Relaxed crystal structures

RbCrF6 (R-3), relaxed in r2SCAN:
{"group": "R-3", "cell": {"a": 7.456, "c": 7.448}, "sites": [["Rb", "3a", 0, 0, 0], ["Cr", "3b", 0, 0, 0.5], ["F", "18f", 0.0589, 0.216, 0.6375]]}

SrCrF6 (R-3), relaxed in r2SCAN:
{"group": "R-3", "cell": {"a": 7.079, "c": 6.821}, "sites": [["Sr", "3a", 0, 0, 0], ["Cr", "3b", 0, 0, 0.5], ["F", "18f", 0.0847, 0.2339, 0.6616]]}

GdAlF6 (R-3), relaxed in r2SCAN:
{"group": "R-3", "cell": {"a": 5.412, "c": 13.984}, "sites": [["Gd", "3a", 0, 0, 0], ["Al", "3b", 0, 0, 0.5], ["F", "18f", 0.2801, 0.3717, 0.0919]]}

GdRhF6 (R-3), relaxed in r2SCAN:
{"group": "R-3", "cell": {"a": 5.285, "c": 14.8}, "sites": [["Gd", "3a", 0, 0, 0], ["Rh", "3b", 0, 0, 0.5], ["F", "18f", 0.3226, 0.3598, 0.0877]]}

FeRhF6 (R-3), relaxed in r2SCAN:
{"group": "R-3", "cell": {"a": 4.973, "c": 13.584}, "sites": [["Fe", "3a", 0, 0, 0], ["Rh", "3b", 0, 0, 0.5], ["F", "18f", 0.3046, 0.3304, 0.0822]]}

FeSnF6 (R-3), relaxed in r2SCAN:
{"group": "R-3", "cell": {"a": 5.168, "c": 14.228}, "sites": [["Fe", "3a", 0, 0, 0], ["Sn", "3b", 0, 0, 0.5], ["F", "18f", 0.2969, 0.3385, 0.086]]}
